Relaxed structures: P42/mnm SnO2(100) on Cmc21 K2S3(110)

6 cells of SnO2(100) on 2 of K2S3(110), with [001] along [1-10]; the film is strained by +3.1% and −4.4% in the plane and +0.3% along its normal. The learned potential PET-MAD placed the film on the substrate, for up to three pairs of terminations. DFT then relaxed up to 6 Å on each side of the interface, with the rest of the substrate held and the rest of the film rigid, and the same atoms of each slab alone.

The interface (32 K, 96 O, 48 S and 48 Sn atoms), relaxed in r2SCAN+rVV10:
224
Lattice="6.1305 0 0 0 14.6928 0 0 0 56" pbc="T T F"
S 2.32 0.836 6.743
S 2.32 8.182 6.743
K 5.366 0.17 6.842
K 5.366 7.517 6.842
S 1.277 2.196 7.91
S 1.277 9.542 7.91
K 1.996 5.571 8.592
K 1.996 12.918 8.592
S 5.08 4.868 8.722
S 5.08 12.214 8.722
S 0.63 1.19 9.627
S 0.63 8.536 9.627
K 3.714 2.012 9.746
K 3.714 9.359 9.746
S 4.521 6.028 10.371
S 4.521 13.374 10.371
S 3.162 4.857 11.453
S 3.162 12.203 11.453
K 0.095 3.683 11.681
K 0.095 11.029 11.681
K 1.27 0.01 12.54
K 1.27 7.356 12.54
S 4.366 1.186 12.755
S 4.366 8.532 12.755
S 3.016 2.363 13.826
S 3.016 9.71 13.826
K 3.821 5.715 14.419
K 3.821 13.062 14.419
S 0.783 4.859 14.631
S 0.783 12.205 14.631
S 2.392 1.186 15.433
S 2.392 8.532 15.433
K 5.485 2.042 15.645
K 5.485 9.389 15.645
S 0.159 6.037 16.238
S 0.159 13.383 16.238
S 4.94 4.859 17.31
S 4.94 12.205 17.31
K 1.905 3.683 17.524
K 1.905 11.029 17.524
K 3.087 0.01 18.395
K 3.087 7.356 18.395
S 0.052 1.186 18.609
S 0.052 8.532 18.609
S 4.833 2.363 19.681
S 4.833 9.71 19.681
K 5.638 5.715 20.274
K 5.638 13.062 20.274
S 2.6 4.859 20.486
S 2.6 12.205 20.486
S 4.21 1.186 21.288
S 4.21 8.532 21.288
K 1.171 2.042 21.5
K 1.171 9.389 21.5
S 1.976 6.037 22.093
S 1.976 13.383 22.093
S 0.626 4.859 23.165
S 0.626 12.205 23.165
K 3.723 3.683 23.379
K 3.723 11.029 23.379
K 4.833 7.401 24.135
K 4.824 14.64 24.283
S 1.923 8.547 24.411
S 1.873 1.173 24.536
S 0.531 9.775 25.368
S 0.413 2.21 25.583
K 1.129 5.928 26.065
S 4.282 11.979 26.218
K 1.281 12.969 26.24
S 4.001 5.183 26.569
S 5.837 8.564 26.844
S 5.924 0.978 27.151
K 2.784 9.007 27.602
S 4.036 12.998 27.981
K 6.052 3.84 28.248
S 4.255 6.377 28.252
K 2.757 1.092 28.691
K 5.848 10.671 29.036
S 2.845 11.674 29.174
S 2.616 6.068 29.542
O 1.297 3.336 30.266
O 4.448 3.424 30.266
O 4.431 8.82 30.296
O 1.259 8.962 30.381
O 1.257 14.122 30.498
O 4.34 14.17 30.551
Sn 2.835 8.082 31.26
Sn 2.807 13.123 31.331
Sn 2.868 3.301 31.483
Sn 5.906 8.211 31.478
Sn 5.874 13.323 31.488
Sn 5.924 3.101 31.591
O 1.243 12.049 32.213
O 4.393 12.065 32.23
O 1.288 7.105 32.299
O 4.38 7.137 32.333
O 4.327 2.269 32.536
O 1.374 2.296 32.567
O 2.841 4.798 32.808
O 5.903 4.756 32.786
O 2.84 9.636 32.789
O 5.891 9.658 32.87
O 2.818 14.504 32.96
O 5.899 14.607 32.997
Sn 1.299 5.705 33.817
Sn 4.374 5.715 33.817
Sn 1.312 10.613 33.756
Sn 4.351 10.62 33.768
Sn 1.32 0.791 33.933
Sn 4.337 0.78 33.922
O 2.827 11.561 34.735
O 5.9 11.551 34.74
O 2.832 6.618 34.784
O 5.904 6.622 34.782
O 2.837 1.686 34.918
O 5.89 1.714 34.867
O 1.301 4.165 35.204
O 4.364 4.169 35.203
O 1.301 9.073 35.214
O 4.363 9.074 35.22
O 4.365 13.949 35.266
O 1.297 13.956 35.273
Sn 2.832 3.258 36.216
Sn 5.897 3.258 36.216
Sn 2.832 8.156 36.216
Sn 5.897 8.156 36.216
Sn 2.832 13.053 36.216
Sn 5.897 13.053 36.216
O 1.298 2.368 37.215
O 4.363 2.368 37.215
O 1.298 7.265 37.215
O 4.363 7.265 37.215
O 1.298 12.163 37.215
O 4.363 12.163 37.215
O 2.832 4.817 37.597
O 5.897 4.817 37.597
O 2.832 9.715 37.597
O 5.897 9.715 37.597
O 2.832 14.612 37.597
O 5.897 14.612 37.597
Sn 1.3 0.809 38.597
Sn 4.365 0.809 38.597
Sn 1.3 5.706 38.597
Sn 4.365 5.706 38.597
Sn 1.3 10.604 38.597
Sn 4.365 10.604 38.597
O 2.833 1.7 39.595
O 5.898 1.7 39.595
O 2.833 6.598 39.595
O 5.898 6.598 39.595
O 2.833 11.496 39.595
O 5.898 11.496 39.595
O 1.3 4.149 39.981
O 4.365 4.149 39.981
O 1.3 9.046 39.981
O 4.365 9.046 39.981
O 1.3 13.944 39.981
O 4.365 13.944 39.981
Sn 2.832 3.258 40.98
Sn 5.897 3.258 40.98
Sn 2.832 8.156 40.98
Sn 5.897 8.156 40.98
Sn 2.832 13.053 40.98
Sn 5.897 13.053 40.98
O 1.298 2.368 41.979
O 4.363 2.368 41.979
O 1.298 7.265 41.979
O 4.363 7.265 41.979
O 1.298 12.163 41.979
O 4.363 12.163 41.979
O 2.832 4.817 42.361
O 5.897 4.817 42.361
O 2.832 9.715 42.361
O 5.897 9.715 42.361
O 2.832 14.612 42.361
O 5.897 14.612 42.361
Sn 1.3 0.809 43.361
Sn 4.365 0.809 43.361
Sn 1.3 5.706 43.361
Sn 4.365 5.706 43.361
Sn 1.3 10.604 43.361
Sn 4.365 10.604 43.361
O 2.833 1.722 44.336
O 5.898 1.722 44.336
O 2.833 6.62 44.336
O 5.898 6.62 44.336
O 2.833 11.518 44.336
O 5.898 11.518 44.336
O 1.298 4.182 44.778
O 4.363 4.182 44.778
O 1.298 9.08 44.778
O 4.363 9.08 44.778
O 1.298 13.978 44.778
O 4.363 13.978 44.778
Sn 2.83 3.251 45.743
Sn 5.895 3.251 45.743
Sn 2.83 8.149 45.743
Sn 5.895 8.149 45.743
Sn 2.83 13.046 45.743
Sn 5.895 13.046 45.743
O 1.297 2.287 46.68
O 4.362 2.287 46.68
O 1.297 7.184 46.68
O 4.362 7.184 46.68
O 1.297 12.082 46.68
O 4.362 12.082 46.68
O 2.832 4.656 47.245
O 5.897 4.656 47.245
O 2.832 9.553 47.245
O 5.897 9.553 47.245
O 2.832 14.451 47.245
O 5.897 14.451 47.245
Sn 1.298 0.859 48.141
Sn 4.363 0.859 48.141
Sn 1.298 5.756 48.141
Sn 4.363 5.756 48.141
Sn 1.298 10.654 48.141
Sn 4.363 10.654 48.141
O 2.831 1.437 49.232
O 5.896 1.437 49.232
O 2.831 6.335 49.232
O 5.896 6.335 49.232
O 2.831 11.232 49.232
O 5.896 11.232 49.232

The strained slab of P42/mnm SnO2(100) alone (96 O and 48 Sn atoms), relaxed in r2SCAN+rVV10:
144
Lattice="6.1305 0 0 0 14.6928 0 0 0 32" pbc="T T F"
O 1.294 3.898 6.569
O 4.359 3.898 6.569
O 1.294 8.795 6.569
O 4.359 8.795 6.569
O 1.294 13.693 6.569
O 4.359 13.692 6.57
Sn 2.827 3.309 7.654
Sn 5.892 3.309 7.654
Sn 2.826 8.207 7.654
Sn 5.892 8.207 7.654
Sn 2.826 13.104 7.655
Sn 5.892 13.105 7.654
O 1.294 2.195 8.539
O 4.359 2.195 8.539
O 1.294 7.092 8.539
O 4.359 7.093 8.539
O 1.294 11.99 8.539
O 4.36 11.99 8.539
O 2.827 4.728 9.118
O 5.892 4.728 9.118
O 2.827 9.625 9.119
O 5.892 9.625 9.119
O 2.827 14.523 9.119
O 5.892 14.523 9.119
Sn 1.294 0.804 10.049
Sn 4.36 0.804 10.049
Sn 1.294 5.702 10.049
Sn 4.359 5.702 10.049
Sn 1.294 10.599 10.049
Sn 4.359 10.599 10.049
O 2.827 1.737 11.013
O 5.892 1.737 11.013
O 2.827 6.635 11.013
O 5.892 6.635 11.012
O 2.827 11.532 11.013
O 5.892 11.532 11.013
O 1.295 4.178 11.458
O 4.36 4.178 11.458
O 1.295 9.075 11.458
O 4.36 9.075 11.458
O 1.295 13.973 11.458
O 4.36 13.973 11.458
Sn 2.827 3.259 12.428
Sn 5.893 3.259 12.428
Sn 2.827 8.157 12.428
Sn 5.893 8.157 12.428
Sn 2.827 13.054 12.428
Sn 5.893 13.054 12.428
O 1.294 2.369 13.427
O 4.359 2.369 13.427
O 1.294 7.266 13.427
O 4.359 7.266 13.427
O 1.294 12.164 13.427
O 4.359 12.164 13.427
O 2.828 4.818 13.81
O 5.893 4.818 13.81
O 2.828 9.716 13.81
O 5.893 9.716 13.81
O 2.828 14.613 13.81
O 5.893 14.613 13.81
Sn 1.295 0.81 14.81
Sn 4.36 0.81 14.81
Sn 1.295 5.707 14.81
Sn 4.36 5.707 14.81
Sn 1.295 10.605 14.81
Sn 4.36 10.605 14.81
O 2.829 1.701 15.807
O 5.894 1.701 15.807
O 2.829 6.599 15.807
O 5.894 6.599 15.807
O 2.829 11.496 15.807
O 5.894 11.496 15.807
O 1.295 4.149 16.193
O 4.36 4.149 16.193
O 1.295 9.047 16.193
O 4.36 9.047 16.193
O 1.295 13.945 16.193
O 4.36 13.945 16.193
Sn 2.827 3.259 17.192
Sn 5.893 3.259 17.192
Sn 2.827 8.157 17.192
Sn 5.893 8.157 17.192
Sn 2.827 13.054 17.192
Sn 5.893 13.054 17.192
O 1.294 2.369 18.191
O 4.359 2.369 18.191
O 1.294 7.266 18.191
O 4.359 7.266 18.191
O 1.294 12.164 18.191
O 4.359 12.164 18.191
O 2.828 4.818 18.574
O 5.893 4.818 18.574
O 2.828 9.716 18.574
O 5.893 9.716 18.574
O 2.828 14.613 18.574
O 5.893 14.613 18.574
Sn 1.295 0.81 19.574
Sn 4.36 0.81 19.574
Sn 1.295 5.707 19.574
Sn 4.36 5.707 19.574
Sn 1.295 10.605 19.574
Sn 4.36 10.605 19.574
O 2.828 1.723 20.548
O 5.894 1.723 20.548
O 2.828 6.621 20.548
O 5.894 6.621 20.548
O 2.828 11.518 20.548
O 5.894 11.518 20.548
O 1.293 4.183 20.99
O 4.359 4.183 20.99
O 1.293 9.081 20.99
O 4.359 9.081 20.99
O 1.293 13.978 20.99
O 4.359 13.978 20.99
Sn 2.826 3.252 21.955
Sn 5.891 3.252 21.955
Sn 2.826 8.15 21.955
Sn 5.891 8.15 21.955
Sn 2.826 13.047 21.955
Sn 5.891 13.047 21.955
O 1.293 2.287 22.892
O 4.358 2.287 22.892
O 1.293 7.185 22.892
O 4.358 7.185 22.892
O 1.293 12.083 22.892
O 4.358 12.083 22.892
O 2.828 4.657 23.458
O 5.893 4.657 23.458
O 2.828 9.554 23.458
O 5.893 9.554 23.458
O 2.828 14.452 23.458
O 5.893 14.452 23.458
Sn 1.294 0.86 24.354
Sn 4.359 0.86 24.354
Sn 1.294 5.757 24.354
Sn 4.359 5.757 24.354
Sn 1.294 10.655 24.354
Sn 4.359 10.655 24.354
O 2.826 1.438 25.444
O 5.892 1.438 25.444
O 2.826 6.336 25.444
O 5.892 6.336 25.444
O 2.826 11.233 25.444
O 5.892 11.233 25.444
